Relaxed structures from a DFT study of these cases:
- HfCl4 adsorbed on a full inhibitor layer of bis(dimethylamino)dimethylsilane (bound by SiMe2(NMe2)2 + H* → SiC4H12N* + C2H7N; 1.9 per nm²) on a disordered RuO2 layer on Ru(0001), with 3.8 OH per nm² (a model of ruthenium's native oxide)
- the reaction HfCl4 → HfCl3* + Cl* at a full inhibitor layer of bis(dimethylamino)dimethylsilane (bound by SiMe2(NMe2)2 + H* → SiC4H12N* + C2H7N; 1.9 per nm²) on a disordered RuO2 layer on Ru(0001), with 3.8 OH per nm² (a model of ruthenium's native oxide)
- HfCl4 adsorbed on a full inhibitor layer of bis(dimethylamino)dimethylsilane (bound by SiMe2(NMe2)2 + H* → SiC4H12N* + C2H7N; 1.9 per nm²), less one molecule per cell, on a disordered RuO2 layer on Ru(0001), with 3.8 OH per nm² (a model of ruthenium's native oxide)
- the reaction HfCl4 → HfCl3* + Cl* at a full inhibitor layer of bis(dimethylamino)dimethylsilane (bound by SiMe2(NMe2)2 + H* → SiC4H12N* + C2H7N; 1.9 per nm²), less one molecule per cell, on a disordered RuO2 layer on Ru(0001), with 3.8 OH per nm² (a model of ruthenium's native oxide)

They can include metastable forms and reference structures, such as a clean host or a free molecule. Learned potentials proposed many of the starting structures, and made any amorphous part.

A slab (C12Cl4H39HfN3O35Ru91Si3, net moment 2.3 μB), relaxed in r2SCAN+rVV10 with the first 25 atoms held:
188
Lattice="13.485 0 0 -6.7425 11.6784 0 0 0 30" pbc="T T F"
Ru 1.348 0.779 6
Ru 4.045 0.779 6
Ru 6.742 0.779 6
Ru 9.439 0.779 6
Ru 12.136 0.779 6
Ru 0 3.114 6
Ru 2.697 3.114 6
Ru 5.394 3.114 6
Ru 8.091 3.114 6
Ru 10.788 3.114 6
Ru -1.349 5.45 6
Ru 1.348 5.45 6
Ru 4.045 5.45 6
Ru 6.742 5.45 6
Ru 9.439 5.45 6
Ru -2.697 7.786 6
Ru 0 7.786 6
Ru 2.697 7.786 6
Ru 5.394 7.786 6
Ru 8.091 7.786 6
Ru -4.046 10.121 6
Ru -1.349 10.121 6
Ru 1.348 10.121 6
Ru 4.045 10.121 6
Ru 6.742 10.121 6
Ru 5.385 1.558 8.028
Ru -1.349 3.903 8.049
Ru 1.335 3.898 8.025
Ru 4.029 3.903 8.04
Ru 9.431 3.885 8.013
Ru -2.682 6.222 8.036
Ru -0.027 6.24 8.036
Ru -4.042 8.547 8.039
Ru -1.349 8.571 8.044
Ru 1.36 8.569 8.039
Ru 6.744 8.556 8.021
Ru -5.378 10.921 8.032
Ru -2.704 10.893 8.039
Ru 0.012 1.542 8.084
Ru 10.798 1.542 8.052
Ru 2.667 1.565 8.072
Ru 8.095 1.551 8.063
Ru 6.742 3.887 8.051
Ru 2.729 6.242 8.052
Ru 5.408 6.213 8.08
Ru 8.077 6.235 8.061
Ru 4.077 8.589 8.075
Ru -0.004 10.89 8.056
Ru 2.708 10.87 8.082
Ru 5.393 10.92 8.06
Ru 1.346 5.531 10.019
Ru 6.822 10.257 10.049
Ru 6.683 0.755 10.102
Ru 4.033 0.886 10.11
Ru 5.426 3.077 10.098
Ru 10.712 3.065 10.052
Ru -0.044 3.201 10.088
Ru 2.578 3.171 10.134
Ru 6.768 5.365 10.145
Ru 9.437 5.425 10.058
Ru -2.693 7.745 10.089
Ru -0.016 7.799 10.095
Ru 2.782 7.802 10.115
Ru 8.162 7.78 10.125
Ru 1.25 10.038 10.141
Ru -3.995 10.071 10.103
Ru 9.456 0.835 10.15
Ru 12.181 0.842 10.201
Ru 8.099 3.047 10.154
Ru -1.319 5.429 10.209
Ru 4.096 5.462 10.167
Ru 5.434 7.712 10.16
Ru -1.301 10.126 10.157
Ru 1.321 0.833 10.272
Ru 4.249 10.076 10.275
O 2.598 10.788 11.383
O 9.466 2.359 11.601
O -0.62 4.268 11.841
O -2.754 9.893 11.8
O 6.55 0.67 12.039
O 3.989 1.348 11.988
O 9.486 5.086 11.986
O 1.214 6.15 11.959
O 2.216 3.512 12.107
O 5.664 7.454 12.078
O 8.437 7.662 12.133
O 3.002 8.034 12.103
O 12.063 1.251 12.163
Ru 6.83 8.964 12.241
O 5.106 10.046 12.21
O 1.337 1.09 12.303
Ru 4.098 3.32 12.317
O 6.811 4.867 12.287
Ru 6.564 11.446 12.34
Ru 6.692 2.579 12.447
O 4.136 5.338 12.416
Ru -3.903 11.535 12.353
Ru -0.275 7.544 12.624
Ru -3.017 8.046 12.614
Ru 1.674 9.422 12.652
Ru -2.164 5.474 12.75
Ru -0.836 10.491 12.774
O -5.393 10.294 12.908
Ru 0.914 4.667 13.166
Ru 8.219 5.89 13.255
Ru 2.639 6.469 13.291
Ru 9.116 2.887 13.54
Ru 5.754 6.042 13.507
O -1.442 8.732 13.536
O 5.25 2.873 13.632
O 10.928 3.723 13.574
O -0.534 5.912 13.747
O -3.419 6.563 13.823
O 1.258 7.882 13.817
O 0.74 10.632 13.763
O -2.466 11.236 13.877
H 7.696 0.853 14.031
Ru 11.909 2.049 14.018
O 10.141 1.443 14.201
O 7.538 1.815 14.158
H 4.058 9.758 14.161
O 7.136 7.096 14.332
O 12.802 0.224 14.363
O 0.193 3.162 14.372
O 8.364 4.342 14.449
O 2.194 5.051 14.529
O 4.221 7.011 14.529
H 5.37 11.277 14.626
O 5.706 4.809 14.948
H 6.533 4.287 14.975
H 2.558 9.885 15.115
C 3.632 9.686 15.17
H 6.452 9.005 15.472
H -5.058 11.283 15.479
H 3.726 2.031 15.593
H -4.435 9.65 15.571
Si -2.579 11.296 15.552
H 4.032 10.478 15.801
H 5.425 1.734 15.851
H 10.54 4.137 15.94
Si 3.912 7.976 15.857
H -0.759 8.312 15.95
C -4.286 10.666 15.948
Si -0.038 3.457 15.991
H 1.599 7.37 16.017
C 4.429 1.367 16.102
N 11.895 2.502 16.11
H -1.283 5.621 16.052
H -2.507 8.508 16.095
H 6.641 6.543 16.336
H 0.705 10.222 16.277
N -1.396 10.291 16.288
H 0.429 5.813 16.402
H 9.821 2.606 16.468
C -1.55 8.862 16.477
H 6.762 0.145 16.579
C 10.695 3.253 16.551
C -0.432 5.168 16.555
C 6.302 9.052 16.555
H 12.857 0.697 16.669
H 1.544 1.688 16.714
C 2.431 7.293 16.718
H 11.078 0.676 16.756
H 5.992 10.059 16.834
C -0.113 10.76 16.772
C 11.973 1.274 16.928
H 2.188 3.316 16.921
C 1.289 2.702 17.022
H 2.566 6.246 16.991
N 5.296 8.049 17.02
H 7.257 8.845 17.029
H -4.454 10.657 17.028
H 4.277 1.468 17.18
H 5.236 5.925 17.219
C 5.973 6.722 17.177
H -1.485 8.607 17.543
H 10.812 3.547 17.597
H -0.633 5.133 17.631
H 2.162 7.861 17.609
H -0.018 10.589 17.853
H 12.006 1.538 17.988
H 1.014 2.687 18.08
H 6.561 6.713 18.098
Cl 3.428 10.337 18.432
Hf 4.732 8.612 19.386
Cl 3.905 6.445 19.647
Cl 7.029 8.942 19.688
Cl 4.172 9.274 21.557

A slab (C12Cl4H39HfN3O35Ru91Si3, net moment 2.4 μB), relaxed in r2SCAN+rVV10 with the first 25 atoms held:
188
Lattice="13.485 0 0 -6.7425 11.6784 0 0 0 30" pbc="T T F"
Ru 1.348 0.779 6
Ru 4.045 0.779 6
Ru 6.742 0.779 6
Ru 9.439 0.779 6
Ru 12.136 0.779 6
Ru 0 3.114 6
Ru 2.697 3.114 6
Ru 5.394 3.114 6
Ru 8.091 3.114 6
Ru 10.788 3.114 6
Ru -1.349 5.45 6
Ru 1.348 5.45 6
Ru 4.045 5.45 6
Ru 6.742 5.45 6
Ru 9.439 5.45 6
Ru -2.697 7.786 6
Ru 0 7.786 6
Ru 2.697 7.786 6
Ru 5.394 7.786 6
Ru 8.091 7.786 6
Ru -4.046 10.121 6
Ru -1.349 10.121 6
Ru 1.348 10.121 6
Ru 4.045 10.121 6
Ru 6.742 10.121 6
Ru 5.385 1.558 8.028
Ru -1.349 3.903 8.049
Ru 1.334 3.898 8.024
Ru 4.029 3.904 8.04
Ru 9.43 3.885 8.013
Ru -2.682 6.222 8.036
Ru -0.028 6.24 8.036
Ru -4.043 8.547 8.039
Ru -1.35 8.571 8.043
Ru 1.361 8.57 8.038
Ru 6.744 8.556 8.021
Ru -5.378 10.922 8.031
Ru -2.705 10.894 8.039
Ru 0.011 1.543 8.083
Ru 10.798 1.542 8.052
Ru 2.666 1.565 8.071
Ru 8.095 1.552 8.063
Ru 6.742 3.888 8.052
Ru 2.729 6.242 8.051
Ru 5.408 6.214 8.081
Ru 8.077 6.235 8.061
Ru 4.076 8.59 8.074
Ru -0.003 10.891 8.056
Ru 2.708 10.871 8.082
Ru 5.392 10.92 8.06
Ru 1.346 5.532 10.018
Ru 6.821 10.256 10.048
Ru 6.682 0.755 10.102
Ru 4.033 0.887 10.111
Ru 5.424 3.077 10.098
Ru 10.712 3.065 10.052
Ru -0.043 3.201 10.089
Ru 2.579 3.172 10.133
Ru 6.768 5.365 10.147
Ru 9.437 5.425 10.06
Ru -2.695 7.745 10.088
Ru -0.017 7.8 10.094
Ru 2.782 7.803 10.113
Ru 8.162 7.78 10.126
Ru 1.25 10.038 10.143
Ru -3.995 10.072 10.103
Ru 9.456 0.835 10.151
Ru 12.181 0.842 10.2
Ru 8.104 3.049 10.153
Ru -1.318 5.43 10.208
Ru 4.096 5.462 10.168
Ru 5.432 7.711 10.159
Ru -1.302 10.129 10.156
Ru 1.321 0.833 10.271
Ru 4.248 10.077 10.276
O 2.596 10.789 11.384
O 9.466 2.357 11.604
O -0.62 4.267 11.841
O -2.757 9.891 11.8
O 6.541 0.675 12.038
O 3.988 1.351 11.989
O 9.486 5.084 11.988
O 1.213 6.152 11.956
O 2.217 3.513 12.107
O 5.665 7.452 12.077
O 8.437 7.66 12.133
O 2.997 8.039 12.1
O 12.064 1.253 12.163
Ru 6.83 8.964 12.238
O 5.107 10.044 12.209
O 1.336 1.089 12.302
Ru 4.1 3.322 12.319
O 6.808 4.865 12.29
Ru 6.564 11.446 12.338
Ru -3.903 11.536 12.35
Ru 6.684 2.584 12.446
O 4.135 5.341 12.417
Ru -0.276 7.544 12.62
Ru -3.017 8.043 12.614
Ru 1.668 9.427 12.655
Ru -2.163 5.473 12.752
Ru -0.844 10.493 12.77
O -5.393 10.293 12.905
Ru 0.915 4.668 13.163
Ru 8.219 5.887 13.258
Ru 2.637 6.474 13.288
Ru 9.122 2.889 13.542
Ru 5.753 6.045 13.51
O -1.442 8.732 13.534
O 5.247 2.876 13.64
O 10.935 3.722 13.583
O -0.533 5.913 13.746
O -3.419 6.56 13.824
O 1.254 7.885 13.815
O 0.729 10.641 13.763
O -2.47 11.234 13.88
H 7.699 0.85 14.016
Ru 11.916 2.046 14.022
O 7.544 1.814 14.146
H 3.991 9.759 14.137
O 10.146 1.449 14.212
O 7.138 7.096 14.333
O 12.794 0.214 14.359
O 0.201 3.16 14.366
O 8.366 4.339 14.453
O 2.194 5.055 14.526
O 4.216 7.022 14.525
H 5.352 11.271 14.607
H 6.521 4.288 14.984
O 5.701 4.819 14.958
H 2.518 9.899 15.137
C 3.592 9.694 15.158
H 6.42 9.013 15.436
H -5.061 11.443 15.442
H -4.552 9.774 15.541
Si -2.587 11.283 15.555
H 3.881 2.042 15.667
Si 3.892 7.987 15.848
H 4.016 10.491 15.767
H 5.563 1.626 15.865
H -1.021 8.155 15.948
C -4.34 10.776 15.924
Si -0.021 3.458 15.986
H 10.543 4.094 15.964
H 1.585 7.36 16.018
C 4.551 1.32 16.136
N 11.925 2.482 16.12
H -1.308 5.595 16.05
H -2.748 8.494 16.061
H 6.618 6.568 16.342
H 0.59 9.931 16.253
N -1.497 10.178 16.291
H 0.405 5.825 16.376
H 9.854 2.552 16.5
C -0.44 5.163 16.545
C -1.772 8.766 16.464
C 6.279 9.079 16.519
C 10.719 3.213 16.574
H 0.047 11.58 16.591
H 12.926 0.693 16.666
H 1.6 1.719 16.701
C 2.422 7.286 16.714
H 11.149 0.639 16.767
H 5.973 10.091 16.784
C -0.174 10.528 16.767
C 12.034 1.253 16.933
H 2.222 3.36 16.873
C 1.335 2.732 17.002
H 2.569 6.239 16.977
N 5.276 8.084 17.008
H 7.237 8.879 16.99
H -4.528 10.777 17.002
H 4.438 1.399 17.221
C 5.959 6.763 17.186
H 5.226 5.965 17.255
H -1.751 8.498 17.53
H 10.841 3.51 17.619
H -0.626 5.132 17.624
H 2.153 7.844 17.611
H -0.082 10.33 17.843
H 12.071 1.509 17.996
H 1.083 2.727 18.066
H 6.558 6.778 18.101
Cl 3.334 10.357 18.383
Hf 4.693 8.694 19.363
Cl 6.98 9.11 19.635
Cl 3.911 6.516 19.672
Cl 4.138 9.395 21.523

A slab (C12H39N3O35Ru91Si3, net moment 2.4 μB), relaxed in r2SCAN+rVV10 with the first 25 atoms held:
183
Lattice="13.485 0 0 -6.7425 11.6784 0 0 0 25" pbc="T T F"
Ru 1.348 0.779 6
Ru 4.045 0.779 6
Ru 6.742 0.779 6
Ru 9.439 0.779 6
Ru 12.136 0.779 6
Ru 0 3.114 6
Ru 2.697 3.114 6
Ru 5.394 3.114 6
Ru 8.091 3.114 6
Ru 10.788 3.114 6
Ru -1.349 5.45 6
Ru 1.348 5.45 6
Ru 4.045 5.45 6
Ru 6.742 5.45 6
Ru 9.439 5.45 6
Ru -2.697 7.786 6
Ru 0 7.786 6
Ru 2.697 7.786 6
Ru 5.394 7.786 6
Ru 8.091 7.786 6
Ru -4.046 10.121 6
Ru -1.349 10.121 6
Ru 1.348 10.121 6
Ru 4.045 10.121 6
Ru 6.742 10.121 6
Ru 5.385 1.558 8.028
Ru -1.35 3.903 8.048
Ru 1.335 3.897 8.023
Ru 4.029 3.903 8.04
Ru 9.43 3.885 8.012
Ru -2.682 6.223 8.035
Ru -0.028 6.241 8.036
Ru -4.041 8.548 8.039
Ru -1.349 8.572 8.045
Ru 1.36 8.57 8.039
Ru 6.744 8.557 8.021
Ru -5.378 10.921 8.033
Ru -2.705 10.893 8.04
Ru 0.013 1.541 8.084
Ru 10.797 1.542 8.052
Ru 2.666 1.563 8.071
Ru 8.095 1.551 8.063
Ru 6.742 3.888 8.051
Ru 2.728 6.241 8.05
Ru 5.407 6.213 8.079
Ru 8.076 6.236 8.06
Ru 4.076 8.591 8.073
Ru -0.003 10.89 8.056
Ru 2.708 10.87 8.083
Ru 5.391 10.919 8.062
Ru 1.344 5.531 10.017
Ru 6.683 0.756 10.104
Ru 4.034 0.888 10.113
Ru 5.426 3.077 10.097
Ru 10.712 3.066 10.05
Ru -0.043 3.202 10.087
Ru 2.579 3.171 10.131
Ru 6.769 5.366 10.146
Ru 9.437 5.427 10.056
Ru -2.693 7.747 10.09
Ru -0.017 7.8 10.095
Ru 2.782 7.802 10.111
Ru 8.162 7.783 10.124
Ru 1.25 10.04 10.143
Ru -3.996 10.073 10.105
Ru 6.819 10.257 10.052
Ru 9.456 0.833 10.151
Ru 12.179 0.842 10.199
Ru 8.101 3.049 10.153
Ru -1.32 5.429 10.203
Ru 4.095 5.464 10.166
Ru 5.435 7.713 10.154
Ru -1.299 10.127 10.162
Ru 1.318 0.832 10.285
Ru 4.247 10.076 10.281
O 2.6 10.784 11.387
O 9.468 2.36 11.6
O -0.628 4.265 11.837
O -2.736 9.909 11.801
O 6.557 0.677 12.044
O 3.991 1.356 11.991
O 9.486 5.097 11.986
O 1.198 6.152 11.952
O 2.218 3.515 12.1
O 5.666 7.454 12.068
O 8.445 7.673 12.126
O 3 8.028 12.098
O 12.061 1.254 12.16
Ru 6.827 8.966 12.249
O 5.105 10.049 12.229
O 1.334 1.098 12.31
Ru 4.101 3.326 12.318
O 6.816 4.868 12.286
Ru 6.566 11.448 12.34
Ru -3.903 11.54 12.348
Ru 6.696 2.59 12.449
O 4.136 5.342 12.409
Ru -0.278 7.546 12.627
Ru -3.012 8.062 12.616
Ru -2.167 5.486 12.747
Ru 1.681 9.41 12.655
Ru -0.815 10.5 12.781
O -5.39 10.301 12.914
Ru 0.908 4.664 13.152
Ru 8.219 5.9 13.251
Ru 2.634 6.463 13.284
Ru 9.114 2.903 13.534
Ru 5.755 6.053 13.504
O -1.436 8.742 13.543
O 5.259 2.903 13.637
O 10.926 3.735 13.568
O -0.534 5.909 13.746
O -3.416 6.578 13.824
O 1.26 7.872 13.816
O 0.771 10.629 13.767
O -2.453 11.256 13.876
H 7.702 0.868 14.034
Ru 11.898 2.049 14.003
O 10.13 1.455 14.201
O 7.537 1.83 14.162
O 7.133 7.124 14.302
O 12.756 0.2 14.355
O 0.201 3.146 14.362
O 8.366 4.359 14.453
O 2.196 5.048 14.518
O 4.208 7.004 14.473
H 5.302 11.252 14.549
H 6.571 4.352 15.011
O 5.743 4.872 14.999
H 3.583 2.062 15.52
H 6.788 9.223 15.54
H 3.042 9.51 15.519
H -5.016 11.163 15.513
Si -2.549 11.359 15.544
H -4.285 9.579 15.649
H 5.293 1.892 15.809
H 10.572 4.19 15.912
H -0.491 8.561 15.904
Si -0.031 3.436 15.976
C -4.197 10.615 15.989
C 4.323 1.46 16.053
N 11.876 2.518 16.1
H -1.219 5.636 16.088
Si 4.123 7.337 16.133
H 1.87 8.356 16.114
H -2.236 8.611 16.157
H 5.255 9.878 16.165
H 0.819 10.656 16.204
H 0.517 5.803 16.261
C 2.885 8.726 16.267
N -1.279 10.482 16.297
H 9.804 2.689 16.448
C 6.099 9.224 16.395
C 10.7 3.307 16.532
C -0.336 5.178 16.529
C -1.29 9.045 16.482
H 6.707 0.476 16.585
H 7.501 6.935 16.604
H 11.006 0.695 16.691
H 12.781 0.68 16.656
H 1.478 1.612 16.722
N 5.624 7.901 16.729
C -0.035 11.078 16.745
H 4.137 4.961 16.806
C 11.908 1.276 16.902
C 1.24 2.627 17.04
H 2.158 3.218 16.994
H 2.536 5.673 16.994
H 4.146 1.572 17.127
C 3.602 5.856 17.126
H -4.355 10.629 17.071
H 6.634 9.667 17.246
C 6.654 7.049 17.291
H 2.936 9.184 17.258
H 6.255 6.056 17.495
H -1.139 8.796 17.542
H 10.822 3.607 17.577
H -0.437 5.184 17.619
H 0.116 10.886 17.817
H 11.922 1.524 17.968
H 0.913 2.601 18.083
H 3.792 6.034 18.188
H 7.025 7.478 18.232

A slab (C12Cl4H39HfN3O35Ru91Si3, net moment 1 μB), relaxed in r2SCAN+rVV10 with the first 25 atoms held:
188
Lattice="13.485 0 0 -6.7425 11.6784 0 0 0 30" pbc="T T F"
Ru 1.348 0.779 6
Ru 4.045 0.779 6
Ru 6.742 0.779 6
Ru 9.439 0.779 6
Ru 12.136 0.779 6
Ru 0 3.114 6
Ru 2.697 3.114 6
Ru 5.394 3.114 6
Ru 8.091 3.114 6
Ru 10.788 3.114 6
Ru -1.349 5.45 6
Ru 1.348 5.45 6
Ru 4.045 5.45 6
Ru 6.742 5.45 6
Ru 9.439 5.45 6
Ru -2.697 7.786 6
Ru 0 7.786 6
Ru 2.697 7.786 6
Ru 5.394 7.786 6
Ru 8.091 7.786 6
Ru -4.046 10.121 6
Ru -1.349 10.121 6
Ru 1.348 10.121 6
Ru 4.045 10.121 6
Ru 6.742 10.121 6
Ru 10.799 1.543 8.039
Ru 5.383 1.568 8.045
Ru -1.346 3.905 8.034
Ru 1.34 3.893 8.023
Ru 9.43 3.884 8.011
Ru -2.689 6.223 8.042
Ru -0.033 6.239 8.028
Ru -1.363 8.563 8.035
Ru 1.359 8.566 8.032
Ru 6.742 8.559 8.024
Ru -5.377 10.916 8.035
Ru -2.709 10.908 8.044
Ru -0.002 10.885 8.038
Ru 0.013 1.539 8.079
Ru 2.673 1.569 8.075
Ru 8.084 1.56 8.069
Ru 4.038 3.892 8.058
Ru 6.747 3.887 8.052
Ru 2.731 6.232 8.051
Ru 5.395 6.221 8.082
Ru 8.079 6.239 8.061
Ru -4.043 8.552 8.05
Ru 4.071 8.591 8.077
Ru 2.706 10.869 8.079
Ru 5.387 10.92 8.065
Ru 10.733 3.072 10.03
Ru 1.326 5.528 10.008
Ru 6.664 0.722 10.118
Ru 9.472 0.823 10.145
Ru 4.032 0.892 10.145
Ru 5.484 3.057 10.122
Ru -0.049 3.191 10.069
Ru 6.754 5.424 10.13
Ru 9.41 5.406 10.073
Ru -2.711 7.734 10.109
Ru -0.033 7.803 10.071
Ru 2.756 7.799 10.105
Ru 8.131 7.794 10.132
Ru 1.248 10.026 10.129
Ru -3.968 10.076 10.124
Ru -1.306 10.108 10.104
Ru 6.805 10.236 10.05
Ru 1.341 0.814 10.24
Ru 12.181 0.846 10.191
Ru 8.088 3.05 10.194
Ru 2.564 3.164 10.165
Ru -1.329 5.423 10.202
Ru 4.086 5.444 10.191
Ru 5.403 7.723 10.174
Ru 4.222 10.1 10.283
O 2.547 10.775 11.41
O 9.545 2.376 11.561
O -0.723 4.216 11.82
O 1.089 6.137 11.923
O -2.903 9.828 11.888
O 6.554 0.284 12.024
O 4.052 1.339 12.049
O 9.314 5.041 11.998
O 12.053 1.293 12.146
O 2.064 3.501 12.072
O 6.726 5.276 12.132
O 5.509 7.575 12.125
O 2.88 8.044 12.098
O 8.329 7.672 12.183
O 5.057 10.11 12.21
O 1.349 1.063 12.271
Ru 6.822 2.117 12.313
Ru 6.763 9.025 12.253
Ru 3.957 3.35 12.359
O 4.005 5.38 12.405
Ru -3.894 11.542 12.433
Ru 6.529 11.485 12.354
Ru -0.409 7.504 12.585
Ru -3.138 7.972 12.646
Ru -2.3 5.395 12.714
Ru 1.557 9.41 12.672
Ru -0.973 10.306 12.825
O -5.451 10.327 12.957
O 5.683 3.213 13.117
Ru 0.78 4.647 13.14
Ru 8.089 5.968 13.288
Ru 2.494 6.471 13.273
Ru 8.99 2.778 13.455
Ru 5.616 6.184 13.461
O 10.77 3.676 13.592
O -1.566 8.584 13.624
O -0.676 5.872 13.691
O -3.504 6.442 13.834
O 1.113 7.849 13.801
O 0.571 10.466 13.872
Ru 11.809 2.044 14.037
O -2.571 11.113 14.019
O 10.063 1.37 14.139
H 3.904 9.867 14.158
O 12.704 0.226 14.352
O 7.344 1.872 14.416
O 0.066 3.194 14.384
O 8.059 4.258 14.369
Cl 3.38 2.66 14.531
O 1.984 5.148 14.549
O 4.029 7.02 14.489
O 7.047 7.047 14.465
H 5.258 11.281 14.588
H 7.546 0.974 14.735
H -4.47 8.617 14.927
O 5.565 4.862 15.032
C 3.508 9.734 15.173
H 2.433 9.941 15.156
H 4.663 4.815 15.382
H -5.296 11.644 15.361
Si -3.072 10.611 15.544
H -2.892 8.092 15.564
C -3.667 8.85 15.637
H 6.258 9.443 15.712
Si 3.818 8.014 15.839
H -0.64 9.205 15.796
H 3.935 10.495 15.833
Hf 6.871 3.518 15.939
H -1.639 5.66 15.87
Si -0.184 3.6 15.986
H 10.409 4.039 15.969
N 11.853 2.492 16.122
C -4.483 11.67 16.091
H 2.565 1.026 16.216
H 0.05 6.017 16.223
H 1.447 7.568 16.198
C -0.759 5.31 16.404
H 12.923 0.729 16.633
H 9.802 2.476 16.562
C 10.631 3.178 16.588
H -4.121 8.75 16.63
H 7.237 8.348 16.674
C 6.309 8.924 16.673
C -0.701 9.772 16.725
N -1.769 10.751 16.676
C 2.351 7.379 16.78
H 11.155 0.653 16.865
H 2.092 3.562 16.861
N 5.174 8.048 16.865
H 0.261 10.272 16.885
C 12.043 1.282 16.952
H 2.408 6.307 16.978
H -4.866 11.288 17.043
Cl 7.689 1.55 17.205
C 1.138 3.14 17.185
H 1.277 2.071 17.318
Cl 8.106 5.028 17.286
Cl 4.955 3.438 17.443
H -0.976 5.321 17.477
H 6.365 9.68 17.471
H 10.755 3.509 17.623
H -0.854 9.064 17.554
H 2.261 7.907 17.733
H 4.145 0.639 17.813
C -1.932 11.465 17.929
H 12.154 1.575 18
H 6.207 6.652 18.057
C 5.287 7.241 18.068
H 0.891 3.579 18.156
H 4.453 6.547 18.153
H 5.773 0.167 18.274
H -2.336 10.801 18.71
H 5.298 7.881 18.962

A slab (C8Cl4H28HfN2O35Ru91Si2, net moment 0.1 μB), relaxed in r2SCAN+rVV10 with the first 25 atoms held:
171
Lattice="13.485 0 0 -6.7425 11.6784 0 0 0 27.5" pbc="T T F"
Ru 1.348 0.779 6
Ru 4.045 0.779 6
Ru 6.742 0.779 6
Ru 9.439 0.779 6
Ru 12.136 0.779 6
Ru 0 3.114 6
Ru 2.697 3.114 6
Ru 5.394 3.114 6
Ru 8.091 3.114 6
Ru 10.788 3.114 6
Ru -1.349 5.45 6
Ru 1.348 5.45 6
Ru 4.045 5.45 6
Ru 6.742 5.45 6
Ru 9.439 5.45 6
Ru -2.697 7.786 6
Ru 0 7.786 6
Ru 2.697 7.786 6
Ru 5.394 7.786 6
Ru 8.091 7.786 6
Ru -4.046 10.121 6
Ru -1.349 10.121 6
Ru 1.348 10.121 6
Ru 4.045 10.121 6
Ru 6.742 10.121 6
Ru 10.798 1.541 8.048
Ru 5.386 1.564 8.036
Ru -1.352 3.902 8.041
Ru 1.337 3.893 8.025
Ru 4.035 3.894 8.039
Ru 9.425 3.878 8.015
Ru -2.683 6.222 8.035
Ru -0.031 6.239 8.034
Ru 2.725 6.234 8.045
Ru -4.046 8.55 8.047
Ru -1.357 8.568 8.042
Ru 1.351 8.568 8.039
Ru 6.745 8.558 8.024
Ru -5.377 10.92 8.036
Ru -2.706 10.902 8.043
Ru -0.003 10.888 8.046
Ru 0.011 1.541 8.079
Ru 2.677 1.566 8.079
Ru 8.086 1.56 8.075
Ru 6.747 3.883 8.051
Ru 5.401 6.22 8.07
Ru 8.082 6.243 8.055
Ru 4.075 8.595 8.071
Ru 2.705 10.868 8.082
Ru 5.391 10.92 8.064
Ru 10.718 3.064 10.045
Ru 1.331 5.529 10.012
Ru 6.671 0.737 10.121
Ru 5.462 3.074 10.118
Ru -0.051 3.194 10.075
Ru 6.771 5.416 10.118
Ru 9.429 5.419 10.051
Ru -2.703 7.734 10.095
Ru -0.039 7.798 10.093
Ru 2.766 7.799 10.093
Ru 8.147 7.79 10.146
Ru 1.249 10.029 10.137
Ru -3.979 10.079 10.112
Ru -1.307 10.11 10.128
Ru 6.814 10.246 10.051
Ru 1.338 0.824 10.239
Ru 9.468 0.815 10.15
Ru 12.186 0.84 10.201
Ru 4.038 0.889 10.153
Ru 8.076 3.039 10.217
Ru 2.56 3.155 10.154
Ru -1.329 5.418 10.205
Ru 4.089 5.464 10.157
Ru 5.412 7.715 10.156
Ru 4.237 10.092 10.284
O 2.573 10.756 11.411
O 9.516 2.359 11.592
O -0.663 4.22 11.836
O -2.793 9.84 11.839
O 1.118 6.122 11.94
O 6.613 0.308 12.027
O 9.424 5.074 11.969
O 4.058 1.379 12.054
O 2.156 3.479 12.092
O 6.804 5.223 12.139
O 5.57 7.546 12.108
O 2.944 8.006 12.079
O 12.075 1.27 12.163
O 8.377 7.671 12.2
Ru 6.804 9.009 12.249
O 5.092 10.086 12.22
O 1.369 1.065 12.273
Ru 4.045 3.391 12.268
O 4.096 5.399 12.32
Ru 6.773 2.15 12.381
Ru -3.865 11.542 12.384
Ru 6.558 11.466 12.353
Ru -3.067 7.988 12.634
Ru -2.211 5.414 12.741
Ru -0.353 7.495 12.655
Ru 1.641 9.36 12.671
Ru -0.858 10.296 12.828
O -5.392 10.323 12.9
Ru 0.865 4.624 13.147
Ru 2.575 6.434 13.244
O 5.554 3.155 13.294
Ru 8.193 5.911 13.271
Ru 5.689 6.151 13.435
Ru 9.053 2.779 13.524
O 10.862 3.659 13.559
O -1.53 8.608 13.646
O -0.587 5.841 13.757
O -3.446 6.481 13.823
O 1.22 7.813 13.826
O 0.709 10.461 13.864
O -2.459 11.189 13.877
Ru 11.883 2.041 14.043
H 7.754 0.693 14.224
O 10.141 1.371 14.198
O 7.507 1.643 14.229
O 8.268 4.27 14.278
O 12.83 0.254 14.378
O 0.163 3.141 14.375
O 4.132 7.046 14.366
O 2.23 4.996 14.465
O 7.108 6.976 14.579
H 5.499 11.258 14.747
O 5.83 5.016 15.103
H 3.58 2.129 15.276
H 5.188 4.332 15.326
H 4.023 6.829 15.341
H 5.325 1.926 15.461
H -5.053 11.241 15.483
Si -2.591 11.439 15.538
C 4.355 1.584 15.827
H -4.329 9.679 15.804
H 10.627 4.268 15.907
Si -0.021 3.416 16.016
C -4.24 10.747 16.023
N 11.858 2.53 16.115
H -1.059 5.696 16.139
H -0.525 8.655 16.101
H -2.29 8.725 16.252
N -1.312 10.595 16.327
H 9.777 2.797 16.422
H 0.69 5.707 16.413
H 0.783 10.737 16.35
C 10.699 3.373 16.518
H 6.673 0.599 16.584
C -0.234 5.153 16.596
Hf 6.669 6.339 16.559
C -1.358 9.169 16.598
H 10.937 0.733 16.722
H 12.717 0.685 16.743
H 1.497 1.555 16.65
C -0.092 11.213 16.808
C 11.843 1.3 16.943
H 4.27 1.85 16.883
Cl 9.067 6.606 16.85
C 1.258 2.552 17.017
H 2.166 3.16 16.998
Cl 6.379 8.688 17.065
H -4.425 10.864 17.094
Cl 4.202 6.285 17.217
H 10.808 3.669 17.564
H -0.393 5.128 17.679
H -1.271 8.987 17.676
Cl 6.89 4.383 17.944
H -0.008 11.091 17.895
H 11.833 1.576 18
H 0.942 2.473 18.061
